Relaxed structures from a DFT study of these cases:
- MoCl5 adsorbed on a full inhibitor layer of butylphosphonic acid (bound by BuPO3H2 + OH* → PC4H10O3* + H2O; 3.3 per nm²) on amorphous HfO2 with 6.7 OH per nm²
- the reaction O-H* + MoCl5 → O-MoCl4* + HCl at a full inhibitor layer of butylphosphonic acid (bound by BuPO3H2 + OH* → PC4H10O3* + H2O; 3.3 per nm²) on amorphous HfO2 with 6.7 OH per nm²
- the reaction [C4H10O3P]H* + MoCl5 → [C4H10O3P]MoCl4* + HCl at a full inhibitor layer of butylphosphonic acid (bound by BuPO3H2 + OH* → PC4H10O3* + H2O; 3.3 per nm²) on amorphous HfO2 with 6.7 OH per nm²
- the reaction MoCl5 → MoCl4* + Cl* at a full inhibitor layer of butylphosphonic acid (bound by BuPO3H2 + OH* → PC4H10O3* + H2O; 3.3 per nm²) on amorphous HfO2 with 6.7 OH per nm²
- MoCl5 adsorbed on a full inhibitor layer of butylphosphonic acid (bound by BuPO3H2 + OH* → PC4H10O3* + H2O; 3.3 per nm²), less one molecule per cell, on amorphous HfO2 with 6.7 OH per nm²
- the reaction O-H* + MoCl5 → O-MoCl4* + HCl at a full inhibitor layer of butylphosphonic acid (bound by BuPO3H2 + OH* → PC4H10O3* + H2O; 3.3 per nm²), less one molecule per cell, on amorphous HfO2 with 6.7 OH per nm²
- the reaction [C4H9O3P]H* + MoCl5 → [C4H9O3P]MoCl4* + HCl at a full inhibitor layer of butylphosphonic acid (bound by BuPO3H2 + OH* → PC4H10O3* + H2O; 3.3 per nm²), less one molecule per cell, on amorphous HfO2 with 6.7 OH per nm²

They can include metastable forms and reference structures, such as a clean host or a free molecule. Learned potentials proposed many of the starting structures, and made any amorphous part.

A slab (C12Cl5H41Hf28MoO69P3, net moment 1 μB), relaxed in r2SCAN+rVV10 with the first 49 atoms held:
159
Lattice="11.0452 0 0 -0.3012 10.8186 0 0 0 30" pbc="T T F"
H 3.936 6.808 6
O 4.147 7.473 6.655
H 0.503 1.544 7.021
H 2.618 3.776 7.005
O 1.034 0.885 7.479
O 1.971 3.436 7.627
H 6.892 8.544 7.691
O 1.544 9.102 7.87
O 9.528 8.735 8.066
Hf 3.057 7.979 8.209
H 4.377 10.627 8.22
O 2.018 6.307 8.3
O 4.565 9.685 8.312
O 6.901 8.257 8.61
Hf -0.088 9.996 8.559
O 10.165 4.413 8.75
Hf 2.333 1.742 8.914
O 4.261 1.958 8.916
Hf 1.026 4.792 8.981
H 6.879 6.044 8.958
O 9.872 0.572 9.287
O 6.962 5.309 9.578
O 7.571 2.533 9.751
Hf 8.725 8.243 9.782
O 1.72 0.124 9.932
Hf 5.617 9.168 10.042
O 1.548 3.061 10.13
Hf 8.717 4.309 10.109
O 3.958 7.954 10.117
Hf 5.618 2.347 10.356
O 9.403 6.454 10.389
O 10.53 9.066 10.431
O 5.564 0.263 10.567
Hf 8.797 1.012 10.78
O 7.66 9.826 10.836
O 0.983 5.385 10.872
O 5.046 4.194 10.951
O 6.887 7.56 10.973
O 9.74 2.813 11.216
Hf 6.206 5.764 11.69
O 1.466 8.172 11.661
Hf 0.733 10.249 11.7
Hf -0.152 6.857 11.828
Hf 0.517 3.438 11.92
O 7.726 4.499 11.956
O 4.279 2.079 12.061
O 6.846 1.814 12.203
Hf 3.387 7.977 12.179
O 5.192 9.052 12.168
O 9.941 0.159 12.268
O 0.984 1.451 12.308
O 4.202 6.098 12.36
O 2.813 10.145 12.568
Hf 5.16 0.303 12.668
O 10.355 5.028 12.655
Hf 7.395 8.704 12.737
Hf 4.023 4.003 12.764
O 9.403 8.09 12.774
O 2.13 3.798 13.172
O 6.77 6.874 13.398
O 6.691 10.457 13.508
Hf 7.456 3.098 13.636
O 0.436 9.876 13.691
O 5.656 4.154 13.928
O 0.386 6.878 13.932
Hf 10.819 1.048 13.96
O 8.876 1.75 14.234
O 0.003 3.106 14.188
O 3.099 8.044 14.238
O 8.217 4.846 14.515
O 4.405 0.218 14.562
Hf 10.221 5.073 14.697
Hf 10.168 8.559 14.732
Hf 2.251 10.062 14.719
O 7.943 8.753 14.842
O 1.652 1.104 15.012
O 3.267 5.16 15.035
H 4.773 7.069 15.002
O 6.554 1.826 15.089
Hf 7.926 0.163 15.152
Hf 1.862 3.298 15.232
Hf 7.454 6.641 15.302
Hf 1.92 6.804 15.372
O 9.657 10.528 15.413
O 3.832 2.777 15.503
O 5.347 6.639 15.654
O 9.488 6.828 15.658
O 0.903 5.069 15.771
O 0.962 8.627 15.787
Hf 4.967 4.528 15.996
Hf 4.954 1.217 16.254
O 9.636 3.934 16.52
O 6.89 5.161 16.696
O 3.242 10.104 16.732
O 6.287 10.669 16.727
H 10.096 0.848 16.827
H 7.533 4.457 16.867
O 0.81 2.745 17.022
H 6.279 9.81 17.173
O 5.71 2.916 17.273
O 7.103 7.83 17.337
O 9.644 1.545 17.353
P 10.393 2.962 17.4
O 2.489 6.938 17.361
H 1.02 0.048 17.539
O 4.087 5.014 17.809
H 6.317 7.449 17.781
H 7.814 7.803 17.993
O 3.78 1.275 18.058
H 9.802 9.39 18.084
H 5.373 2.989 18.175
P 2.94 10.669 18.153
P 3.433 6.272 18.346
H 1.07 8.463 18.322
C 1.186 10.601 18.493
H 10.039 7.001 18.712
O 4.61 7.282 18.666
H 8.527 4.761 18.834
H 4.302 8.198 18.877
C 0.701 9.242 18.992
C 10.223 3.472 19.105
C 10.227 9.14 19.067
H 1.262 0.584 19.201
H 8.092 3.098 19.185
H 10.909 4.313 19.249
O 3.743 9.842 19.206
C 8.794 3.896 19.45
C 9.795 7.738 19.486
H 1.79 5.162 19.558
H 10.569 2.655 19.746
H 8.725 7.682 19.713
H 9.831 9.884 19.767
C 2.587 5.853 19.852
Cl 6.166 1.148 20.015
H 1.124 9.054 19.984
H 2.114 6.758 20.245
H 3.991 4.329 20.449
H 10.306 7.436 20.404
H 6.982 5.646 20.592
Cl 6.265 8.843 20.692
C 8.622 4.262 20.918
C 3.511 5.21 20.888
H 6.474 4.004 20.994
H 4.308 5.914 21.148
Mo 4.546 10.395 21.081
C 7.219 4.774 21.209
H 9.363 5.024 21.188
Cl 3.047 1.031 21.317
H 8.838 3.386 21.54
H 1.999 4.055 21.885
Cl 3.255 8.652 21.903
C 2.763 4.796 22.149
H 7.102 5.067 22.253
H 2.233 5.664 22.556
H 4.246 3.359 22.805
Cl 5.648 0.156 23.112
C 3.703 4.221 23.199
H 4.437 4.968 23.51
H 3.159 3.893 24.085

A slab (C12H41Hf28O69P3), relaxed in r2SCAN+rVV10 with the first 49 atoms held:
153
Lattice="11.0452 0 0 -0.3012 10.8186 0 0 0 32.5" pbc="T T F"
H 3.936 6.808 6
O 4.147 7.473 6.655
H 0.503 1.544 7.021
H 2.618 3.776 7.005
O 1.034 0.885 7.479
O 1.971 3.436 7.627
H 6.892 8.544 7.691
O 1.544 9.102 7.869
O 9.528 8.735 8.066
Hf 3.057 7.979 8.209
H 4.377 10.627 8.22
O 2.018 6.307 8.3
O 4.565 9.685 8.312
O 6.901 8.257 8.61
Hf -0.088 9.996 8.559
O 10.165 4.413 8.75
Hf 2.333 1.742 8.914
O 4.261 1.958 8.916
Hf 1.026 4.792 8.981
H 6.879 6.044 8.958
O 9.872 0.572 9.287
O 6.962 5.309 9.578
O 7.571 2.533 9.751
Hf 8.725 8.243 9.782
O 1.72 0.124 9.932
Hf 5.617 9.168 10.042
O 1.548 3.061 10.13
Hf 8.717 4.309 10.109
O 3.958 7.954 10.117
Hf 5.618 2.347 10.356
O 9.403 6.454 10.389
O 10.53 9.066 10.431
O 5.564 0.263 10.567
Hf 8.797 1.012 10.78
O 7.66 9.826 10.836
O 0.983 5.385 10.872
O 5.046 4.194 10.951
O 6.887 7.56 10.973
O 9.74 2.813 11.216
Hf 6.206 5.764 11.69
O 1.466 8.172 11.661
Hf 0.733 10.249 11.7
Hf -0.152 6.857 11.828
Hf 0.517 3.438 11.92
O 7.726 4.499 11.956
O 4.279 2.079 12.061
O 6.846 1.814 12.203
Hf 3.387 7.977 12.179
O 5.192 9.052 12.168
O 9.937 0.157 12.269
O 0.977 1.45 12.304
O 4.208 6.098 12.367
O 2.816 10.147 12.572
Hf 5.154 0.303 12.672
O 10.359 5.028 12.656
Hf 7.395 8.701 12.738
Hf 4.023 4.011 12.761
O 9.402 8.087 12.771
O 2.136 3.764 13.166
O 6.773 6.865 13.397
O 6.689 10.456 13.505
Hf 7.45 3.09 13.645
O 0.434 9.873 13.688
O 0.381 6.875 13.935
Hf 10.817 1.05 13.957
O 5.635 4.091 13.954
O 8.872 1.747 14.236
O -0.002 3.111 14.2
O 3.106 8.036 14.231
O 8.229 4.83 14.517
O 4.412 0.239 14.572
Hf 10.232 5.08 14.698
Hf 10.171 8.548 14.731
Hf 2.25 10.074 14.713
O 7.944 8.746 14.837
O 1.647 1.103 14.995
O 3.275 5.094 15.016
H 4.774 6.989 14.958
Hf 7.928 0.151 15.147
O 6.566 1.813 15.142
Hf 1.875 3.306 15.233
Hf 7.444 6.623 15.306
Hf 1.948 6.805 15.387
O 9.661 10.528 15.413
O 5.343 6.577 15.625
O 3.794 2.729 15.68
O 9.48 6.822 15.664
O 0.915 5.079 15.78
O 0.966 8.618 15.781
Hf 4.966 4.483 16.043
Hf 4.98 1.174 16.313
O 9.652 3.959 16.579
O 6.905 5.114 16.685
O 3.211 10.146 16.705
O 6.311 10.6 16.732
H 10.086 0.853 16.772
H 7.567 4.424 16.837
O 0.831 2.736 17.012
H 6.318 9.694 17.08
O 9.66 1.544 17.334
O 2.64 7.004 17.297
O 7.05 7.81 17.309
O 5.736 2.872 17.352
P 10.42 2.954 17.406
H 1.098 0.299 17.717
O 4.137 5.052 17.83
H 6.204 7.511 17.768
H 9.874 9.556 17.79
H 7.758 7.736 17.961
H 5.325 2.951 18.221
H 1.052 8.543 18.215
P 3.003 10.533 18.2
O 4.044 1.051 18.278
P 3.635 6.423 18.313
H 8.89 5.62 18.523
O 4.777 7.402 18.577
C 1.259 10.651 18.593
C 10.163 9.241 18.8
H 9.855 8.191 18.897
H 4.159 8.662 18.87
C 0.642 9.279 18.907
H 8.172 3.265 19.086
C 10.347 3.371 19.144
O 3.607 9.503 19.173
H 0.023 4.18 19.297
H 1.453 0.54 19.421
H 6.574 5.282 19.39
C 8.957 3.788 19.645
C 8.734 5.295 19.559
H 1.816 5.59 19.551
H 10.001 0.322 19.741
H 10.734 2.502 19.682
H 8.351 10.023 19.718
C 2.731 6.123 19.831
C 9.435 10.087 19.836
H 0.946 8.981 19.915
C 7.347 5.693 20.043
H 7.208 6.777 20.067
H 9.503 5.796 20.161
H 2.43 7.096 20.23
H 3.854 4.381 20.411
H 8.844 3.476 20.688
H 9.685 9.761 20.849
C 3.527 5.325 20.861
H 7.171 5.324 21.057
H 4.436 5.875 21.125
H 1.803 4.5 21.842
C 2.722 5.03 22.121
H 2.405 5.973 22.579
H 3.807 3.244 22.694
C 3.508 4.201 23.128
H 4.418 4.722 23.435
H 2.923 3.994 24.025

A slab (C12H41Hf28O69P3), relaxed in r2SCAN+rVV10 with the first 49 atoms held:
153
Lattice="11.0452 0 0 -0.3012 10.8186 0 0 0 32.5" pbc="T T F"
H 3.936 6.808 6
O 4.147 7.473 6.655
H 0.503 1.544 7.021
H 2.618 3.776 7.005
O 1.034 0.885 7.479
O 1.971 3.436 7.627
H 6.892 8.544 7.691
O 1.544 9.102 7.869
O 9.528 8.735 8.066
Hf 3.057 7.979 8.209
H 4.377 10.627 8.22
O 2.018 6.307 8.3
O 4.565 9.685 8.312
O 6.901 8.257 8.61
Hf -0.088 9.996 8.559
O 10.165 4.413 8.75
Hf 2.333 1.742 8.914
O 4.261 1.958 8.916
Hf 1.026 4.792 8.981
H 6.879 6.044 8.958
O 9.872 0.572 9.287
O 6.962 5.309 9.578
O 7.571 2.533 9.751
Hf 8.725 8.243 9.782
O 1.72 0.124 9.932
Hf 5.617 9.168 10.042
O 1.548 3.061 10.13
Hf 8.717 4.309 10.109
O 3.958 7.954 10.117
Hf 5.618 2.347 10.356
O 9.403 6.454 10.389
O 10.53 9.066 10.431
O 5.564 0.263 10.567
Hf 8.797 1.012 10.78
O 7.66 9.826 10.836
O 0.983 5.385 10.872
O 5.046 4.194 10.951
O 6.887 7.56 10.973
O 9.74 2.813 11.216
Hf 6.206 5.764 11.69
O 1.466 8.172 11.661
Hf 0.733 10.249 11.7
Hf -0.152 6.857 11.828
Hf 0.517 3.438 11.92
O 7.726 4.499 11.956
O 4.279 2.079 12.061
O 6.846 1.814 12.203
Hf 3.387 7.977 12.179
O 5.192 9.052 12.168
O 9.941 0.154 12.264
O 0.978 1.451 12.298
O 4.208 6.097 12.371
O 2.819 10.149 12.575
Hf 5.158 0.301 12.673
O 10.35 5.026 12.654
Hf 7.397 8.696 12.737
Hf 4.014 4.009 12.754
O 9.403 8.092 12.771
O 2.133 3.754 13.172
O 6.773 6.864 13.398
O 6.696 10.451 13.504
Hf 7.444 3.088 13.644
O 0.443 9.874 13.693
O 0.39 6.877 13.924
Hf 10.823 1.048 13.951
O 5.613 4.069 13.966
O 8.876 1.747 14.23
O -0.006 3.108 14.196
O 3.097 8.033 14.235
O 8.194 4.824 14.535
O 4.438 0.194 14.578
Hf 10.205 5.07 14.694
Hf 10.173 8.547 14.731
Hf 2.25 10.081 14.741
O 7.935 8.748 14.846
H 4.734 6.971 14.924
O 1.64 1.119 14.993
O 3.249 5.076 15.022
Hf 7.939 0.166 15.138
O 6.552 1.782 15.086
Hf 1.851 3.31 15.246
Hf 7.436 6.647 15.321
Hf 1.926 6.807 15.381
O 9.662 10.521 15.398
O 5.306 6.559 15.59
O 9.48 6.814 15.626
O 3.766 2.72 15.735
O 0.887 5.08 15.783
O 0.966 8.614 15.795
Hf 4.956 4.495 16.029
Hf 4.967 1.189 16.299
O 9.613 3.909 16.525
O 6.865 5.186 16.732
O 3.171 10.284 16.718
H 10.123 0.808 16.771
O 6.416 10.601 16.825
H 7.508 4.482 16.897
O 0.795 2.761 17.059
H 6.768 8.737 17.074
O 9.654 1.49 17.309
O 5.813 2.885 17.281
O 2.637 6.966 17.301
O 7.063 7.824 17.256
P 10.362 2.931 17.397
H 6.657 10.812 17.734
O 4.062 4.94 17.844
H 6.334 7.418 17.766
H 5.461 2.98 18.174
O 4.397 0.945 18.333
H 1.542 1.027 18.31
H 0.881 10.125 18.334
P 3.182 10.513 18.279
P 3.49 6.262 18.352
C 1.811 0.081 18.788
H 8.315 4.53 18.832
O 4.673 7.182 18.772
H 4.31 8.189 18.897
H 8.009 2.816 19.01
C 10.098 3.364 19.114
O 3.714 9.376 19.095
H 10.707 4.247 19.332
C 8.619 3.642 19.393
H 1.749 5.133 19.406
H 1.25 7.663 19.463
H 2.667 2.647 19.595
H 10.476 2.542 19.73
C 2.448 5.902 19.756
C 1.61 0.116 20.308
C 1.695 7.117 20.3
H 0.576 0.418 20.511
H 6.483 4.986 20.463
H 3.075 5.433 20.519
C 2.47 2.502 20.66
H 1.419 9.919 20.696
H 6.212 3.266 20.756
H -0.142 6.115 20.79
H 2.408 7.802 20.767
H 3.595 0.686 20.907
H 1.477 2.905 20.88
C 8.295 3.863 20.864
C 2.57 1.036 21.061
C 6.807 4.132 21.063
H 3.197 3.104 21.211
H 8.881 4.707 21.245
C 0.602 6.741 21.297
H 8.6 2.986 21.447
H 0.075 7.654 21.593
H 2.371 0.938 22.133
H 6.568 4.343 22.107
H 1.58 5.068 22.29
C 1.116 6.025 22.538
H 1.863 6.632 23.056
H 0.306 5.822 23.241

A slab (C12Cl5H41Hf28MoO69P3, net moment 1 μB), relaxed in r2SCAN+rVV10 with the first 49 atoms held:
159
Lattice="11.0452 0 0 -0.3012 10.8186 0 0 0 30" pbc="T T F"
H 3.936 6.808 6
O 4.147 7.473 6.655
H 0.503 1.544 7.021
H 2.618 3.776 7.005
O 1.034 0.885 7.479
O 1.971 3.436 7.627
H 6.892 8.544 7.691
O 1.544 9.102 7.87
O 9.528 8.735 8.066
Hf 3.057 7.979 8.209
H 4.377 10.627 8.22
O 2.018 6.307 8.3
O 4.565 9.685 8.312
O 6.901 8.257 8.61
Hf -0.088 9.996 8.559
O 10.165 4.413 8.75
Hf 2.333 1.742 8.914
O 4.261 1.958 8.916
Hf 1.026 4.792 8.981
H 6.879 6.044 8.958
O 9.872 0.572 9.287
O 6.962 5.309 9.578
O 7.571 2.533 9.751
Hf 8.725 8.243 9.782
O 1.72 0.124 9.932
Hf 5.617 9.168 10.042
O 1.548 3.061 10.13
Hf 8.717 4.309 10.109
O 3.958 7.954 10.117
Hf 5.618 2.347 10.356
O 9.403 6.454 10.389
O 10.53 9.066 10.431
O 5.564 0.263 10.567
Hf 8.797 1.012 10.78
O 7.66 9.826 10.836
O 0.983 5.385 10.872
O 5.046 4.194 10.951
O 6.887 7.56 10.973
O 9.74 2.813 11.216
Hf 6.206 5.764 11.69
O 1.466 8.172 11.661
Hf 0.733 10.249 11.7
Hf -0.152 6.857 11.828
Hf 0.517 3.438 11.92
O 7.726 4.499 11.956
O 4.279 2.079 12.061
O 6.846 1.814 12.203
Hf 3.387 7.977 12.179
O 5.192 9.052 12.168
O 9.986 0.156 12.221
O 1 1.467 12.308
O 4.201 6.092 12.365
O 2.832 10.143 12.569
Hf 5.175 0.304 12.67
O 10.355 5.031 12.66
Hf 7.391 8.693 12.749
Hf 4.015 4.002 12.758
O 9.403 8.084 12.793
O 2.13 3.788 13.211
O 6.757 6.853 13.394
O 6.707 10.452 13.513
Hf 7.453 3.096 13.633
O 0.466 9.862 13.682
Hf 10.817 1.048 13.946
O 0.413 6.855 13.943
O 5.611 4.112 13.977
O 8.87 1.749 14.155
O -0.018 3.113 14.215
O 3.105 8.043 14.249
O 4.404 0.29 14.549
O 8.208 4.836 14.518
Hf 10.219 5.07 14.703
Hf 10.18 8.542 14.75
Hf 2.257 10.09 14.702
O 7.895 8.703 14.874
O 1.633 1.126 15.006
O 6.581 1.824 15.091
O 3.257 5.171 15.081
H 4.767 7.107 15.051
Hf 7.958 0.168 15.155
O 9.637 10.474 15.237
Hf 1.828 3.289 15.269
Hf 7.449 6.63 15.292
Hf 1.916 6.813 15.396
O 9.484 6.804 15.641
O 3.768 2.782 15.692
O 5.347 6.663 15.69
O 0.886 5.063 15.82
O 0.989 8.629 15.792
Hf 4.955 4.559 16.032
Hf 5.009 1.256 16.258
O 9.56 3.962 16.575
O 6.883 5.203 16.731
O 3.201 10.217 16.674
O 6.302 10.658 16.706
H 7.532 4.504 16.901
O 9.455 1.518 16.985
O 0.691 2.699 17.079
H 9.904 0.711 17.298
O 5.783 2.947 17.254
H 6.176 9.873 17.252
P 10.249 2.88 17.362
O 2.488 6.92 17.442
O 7.287 7.793 17.474
O 4.039 4.934 17.877
Cl 9.81 9.395 18.09
H 5.569 3.008 18.194
P 3.412 10.393 18.19
O 4.319 0.964 18.307
P 3.141 6.006 18.455
H 1.46 9.221 18.635
O 4.516 9.398 18.684
H 1.554 0.129 18.859
Mo 8.145 7.959 18.911
H 4.247 8.465 18.886
H 1.328 4.623 18.99
C 9.904 3.028 19.114
C 1.913 10.106 19.095
H 8.816 3.158 19.169
Cl 9.856 6.475 19.239
O 4.029 6.971 19.372
H 9.993 0.896 19.523
H 10.344 3.952 19.491
C 1.987 5.266 19.582
H 4.918 6.643 19.653
H 0.383 1.788 20
C 10.333 1.837 19.967
H 1.381 6.08 19.988
H 3.227 3.632 20.237
Cl 7.414 9.685 20.222
Cl 6.848 6.482 20.331
H 6.579 4.247 20.431
Cl 6.114 3.038 20.538
C 2.099 9.934 20.606
C 2.702 4.478 20.686
H 4.061 0.47 20.848
H 2.68 9.026 20.798
H 1.111 9.768 21.048
H 2.496 1.209 21.09
H 3.468 5.111 21.147
C 3.075 0.299 21.291
H 8.68 1.823 21.326
H 1.044 3.28 21.346
C 9.768 1.922 21.382
H 9.962 2.917 21.798
C 1.762 3.98 21.78
H 0.303 5.6 21.865
H 9.865 10.675 21.888
C 10.344 0.853 22.298
H 0.378 0.981 22.413
H 2.355 3.401 22.495
C 1.015 5.086 22.515
C 3.223 0.09 22.79
H 1.709 5.833 22.909
H 3.544 10.036 23
H 9.895 0.89 23.291
H 3.692 0.952 23.267
H 1.953 10.746 23.268
H 0.449 4.682 23.356

A slab (C12Cl4H40Hf28MoO69P3, net moment 1 μB), relaxed in r2SCAN+rVV10 with the first 49 atoms held:
157
Lattice="11.0452 0 0 -0.3012 10.8186 0 0 0 30" pbc="T T F"
H 3.936 6.808 6
O 4.147 7.473 6.655
H 0.503 1.544 7.021
H 2.618 3.776 7.005
O 1.034 0.885 7.479
O 1.971 3.436 7.627
H 6.892 8.544 7.691
O 1.544 9.102 7.87
O 9.528 8.735 8.066
Hf 3.057 7.979 8.209
H 4.377 10.627 8.22
O 2.018 6.307 8.3
O 4.565 9.685 8.312
O 6.901 8.257 8.61
Hf -0.088 9.996 8.559
O 10.165 4.413 8.75
Hf 2.333 1.742 8.914
O 4.261 1.958 8.916
Hf 1.026 4.792 8.981
H 6.879 6.044 8.958
O 9.872 0.572 9.287
O 6.962 5.309 9.578
O 7.571 2.533 9.751
Hf 8.725 8.243 9.782
O 1.72 0.124 9.932
Hf 5.617 9.168 10.042
O 1.548 3.061 10.13
Hf 8.717 4.309 10.109
O 3.958 7.954 10.117
Hf 5.618 2.347 10.356
O 9.403 6.454 10.389
O 10.53 9.066 10.431
O 5.564 0.263 10.567
Hf 8.797 1.012 10.78
O 7.66 9.826 10.836
O 0.983 5.385 10.872
O 5.046 4.194 10.951
O 6.887 7.56 10.973
O 9.74 2.813 11.216
Hf 6.206 5.764 11.69
O 1.466 8.172 11.661
Hf 0.733 10.249 11.7
Hf -0.152 6.857 11.828
Hf 0.517 3.438 11.92
O 7.726 4.499 11.956
O 4.279 2.079 12.061
O 6.846 1.814 12.203
Hf 3.387 7.977 12.179
O 5.192 9.052 12.168
O 9.974 0.157 12.226
O 0.994 1.461 12.307
O 4.194 6.094 12.354
O 2.827 10.147 12.568
Hf 5.176 0.306 12.675
O 10.357 5.031 12.653
Hf 4.014 4.009 12.763
O 9.394 8.081 12.805
Hf 7.39 8.702 12.754
O 2.13 3.782 13.212
O 6.743 6.857 13.379
O 6.704 10.448 13.545
Hf 7.452 3.084 13.633
O 0.458 9.859 13.683
Hf 10.806 1.04 13.946
O 0.413 6.855 13.942
O 5.628 4.141 13.963
O 8.863 1.742 14.191
O -0.019 3.107 14.199
O 3.106 8.057 14.249
O 8.221 4.834 14.485
O 4.407 0.266 14.557
Hf 10.236 5.069 14.696
Hf 2.252 10.079 14.704
Hf 10.176 8.539 14.769
O 7.878 8.677 14.903
O 1.631 1.125 15.005
O 3.289 5.203 15.037
O 6.548 1.83 15.068
H 4.795 7.173 15.121
Hf 7.948 0.169 15.199
Hf 7.464 6.599 15.239
O 9.624 10.472 15.235
Hf 1.824 3.265 15.262
Hf 1.931 6.808 15.385
O 3.778 2.796 15.645
O 9.481 6.788 15.637
O 5.381 6.695 15.729
O 0.909 5.054 15.811
O 0.981 8.627 15.796
Hf 4.961 4.571 16.006
Hf 4.985 1.252 16.258
O 9.555 3.951 16.513
O 6.893 5.232 16.725
O 3.196 10.234 16.684
O 6.305 10.725 16.777
H 7.545 4.543 16.924
O 9.411 1.538 17.053
O 0.67 2.689 17.067
O 5.768 2.958 17.264
P 10.233 2.903 17.353
O 2.564 6.971 17.392
H 9.775 0.741 17.487
H 6.458 10.401 17.677
O 3.975 4.896 17.823
Cl 9.46 9.361 17.998
H 5.421 3.025 18.16
P 3.218 10.526 18.201
O 4.179 1.079 18.28
H 1.088 9.607 18.323
P 3.233 6.076 18.418
O 6.864 7.548 18.571
H 1.378 0.516 18.653
H 5.209 6.947 18.899
O 4.189 9.559 18.945
C 1.587 10.396 18.897
H 4.008 8.596 19.015
C 9.883 3.201 19.08
H 8.795 3.337 19.107
H 1.296 5.003 19.131
O 4.284 6.96 19.232
H 10.314 4.166 19.361
Mo 7.996 8.298 19.552
H 10.004 1.115 19.67
C 2.091 5.537 19.662
Cl 9.776 6.826 19.862
Cl 7.199 10.472 19.924
C 10.292 2.101 20.055
H 1.633 6.434 20.089
H 0.336 2.09 20.163
H 3.13 3.75 20.254
C 1.566 10.09 20.396
H 1.986 9.091 20.559
C 2.749 4.658 20.731
H 0.52 10.033 20.717
H 3.642 0.393 20.899
H 3.613 5.184 21.149
H 2.145 1.258 21.177
C 2.618 0.274 21.267
H 8.543 2.211 21.282
C 9.627 2.289 21.415
H 0.936 3.752 21.453
Cl 7.341 7.814 21.71
H 9.819 3.304 21.78
C 1.795 4.288 21.865
H 9.914 0.249 22.082
H 0.684 6.152 22.089
C 10.098 1.266 22.437
H 2.311 3.582 22.523
H 0.124 1.369 22.626
C 1.309 5.48 22.679
C 2.356 10.658 22.725
H 2.898 9.715 22.831
H 2.152 6.056 23.071
H 1.35 10.508 23.122
H 3.159 0.579 23.35
H 9.578 1.381 23.389
H 0.708 5.152 23.529

A slab (C12H41Hf28O69P3), relaxed in r2SCAN+rVV10 with the first 49 atoms held:
153
Lattice="11.0452 0 0 -0.3012 10.8186 0 0 0 32.5" pbc="T T F"
H 3.936 6.808 6
O 4.147 7.473 6.655
H 0.503 1.544 7.021
H 2.618 3.776 7.005
O 1.034 0.885 7.479
O 1.971 3.436 7.627
H 6.892 8.544 7.691
O 1.544 9.102 7.869
O 9.528 8.735 8.066
Hf 3.057 7.979 8.209
H 4.377 10.627 8.22
O 2.018 6.307 8.3
O 4.565 9.685 8.312
O 6.901 8.257 8.61
Hf -0.088 9.996 8.559
O 10.165 4.413 8.75
Hf 2.333 1.742 8.914
O 4.261 1.958 8.916
Hf 1.026 4.792 8.981
H 6.879 6.044 8.958
O 9.872 0.572 9.287
O 6.962 5.309 9.578
O 7.571 2.533 9.751
Hf 8.725 8.243 9.782
O 1.72 0.124 9.932
Hf 5.617 9.168 10.042
O 1.548 3.061 10.13
Hf 8.717 4.309 10.109
O 3.958 7.954 10.117
Hf 5.618 2.347 10.356
O 9.403 6.454 10.389
O 10.53 9.066 10.431
O 5.564 0.263 10.567
Hf 8.797 1.012 10.78
O 7.66 9.826 10.836
O 0.983 5.385 10.872
O 5.046 4.194 10.951
O 6.887 7.56 10.973
O 9.74 2.813 11.216
Hf 6.206 5.764 11.69
O 1.466 8.172 11.661
Hf 0.733 10.249 11.7
Hf -0.152 6.857 11.828
Hf 0.517 3.438 11.92
O 7.726 4.499 11.956
O 4.279 2.079 12.061
O 6.846 1.814 12.203
Hf 3.387 7.977 12.179
O 5.192 9.052 12.168
O 9.94 0.157 12.267
O 0.98 1.451 12.305
O 4.208 6.098 12.37
O 2.817 10.147 12.573
Hf 5.156 0.304 12.672
O 10.358 5.028 12.654
Hf 7.395 8.699 12.735
Hf 4.021 4.009 12.759
O 9.401 8.087 12.769
O 2.137 3.762 13.17
O 6.766 6.866 13.395
O 6.693 10.455 13.497
Hf 7.451 3.087 13.645
O 0.438 9.876 13.691
O 0.38 6.88 13.937
Hf 10.821 1.052 13.959
O 5.628 4.079 13.96
O 8.877 1.748 14.233
O 0.002 3.113 14.199
O 3.098 8.037 14.235
O 8.218 4.838 14.508
O 4.412 0.248 14.567
Hf 10.224 5.077 14.694
Hf 10.172 8.547 14.732
Hf 2.252 10.083 14.715
O 7.941 8.744 14.836
O 1.639 1.111 15.01
O 3.266 5.087 15.026
H 4.763 6.982 14.956
Hf 7.936 0.144 15.139
O 6.574 1.804 15.135
Hf 1.872 3.316 15.244
Hf 7.437 6.624 15.302
Hf 1.939 6.813 15.402
O 9.663 10.525 15.415
O 5.334 6.573 15.624
O 3.783 2.72 15.716
O 9.474 6.821 15.662
O 0.901 5.088 15.782
O 0.962 8.623 15.794
Hf 4.963 4.477 16.045
Hf 4.999 1.171 16.315
O 9.622 3.904 16.523
O 6.907 5.12 16.688
O 3.225 10.171 16.696
O 6.33 10.591 16.721
H 10.125 0.834 16.794
H 7.568 4.422 16.807
O 0.826 2.79 17.052
H 6.34 9.689 17.081
O 5.76 2.871 17.336
O 2.622 6.99 17.321
O 7.018 7.804 17.317
O 9.712 1.508 17.387
P 10.397 2.953 17.407
O 4.119 5.024 17.827
H 6.165 7.499 17.757
H 1.345 0.88 18.03
H 7.71 7.695 17.978
H 0.809 9.949 18.033
H 5.381 2.953 18.218
P 3.045 10.519 18.205
O 4.196 0.97 18.322
P 3.613 6.386 18.325
C 1.317 10.774 18.547
O 4.762 7.357 18.606
H 8.191 4.17 18.844
H 4.134 8.599 18.878
C 10.208 3.459 19.113
H 10.698 4.437 19.19
O 3.528 9.417 19.162
H 8.292 2.558 19.52
C 8.746 3.553 19.556
H 1.837 5.463 19.561
H 10.774 2.758 19.733
C 2.718 6.05 19.842
C 1.243 0.004 20.028
H 0.159 0.154 20.097
H 2.364 7.007 20.24
H 1.776 2.066 20.357
H 3.929 4.369 20.421
H 1.15 9.85 20.485
H 3.035 0.934 20.784
C 1.952 1.091 20.828
C 3.561 5.298 20.87
C 8.58 4.149 20.953
H 8.972 5.173 20.955
H 4.445 5.894 21.121
H 7.509 4.231 21.164
H 10.342 3.346 21.946
H 1.916 4.358 21.885
H 8.923 2.3 22.03
C 9.256 3.341 22.052
C 2.791 4.967 22.143
C 1.493 1.107 22.279
H 0.41 1.24 22.347
H 2.402 5.891 22.584
H 4.037 3.297 22.74
H 1.739 0.164 22.772
H 1.964 1.911 22.846
H 9.025 3.744 23.04
C 3.654 4.231 23.158
H 4.514 4.838 23.45
H 3.096 3.987 24.064
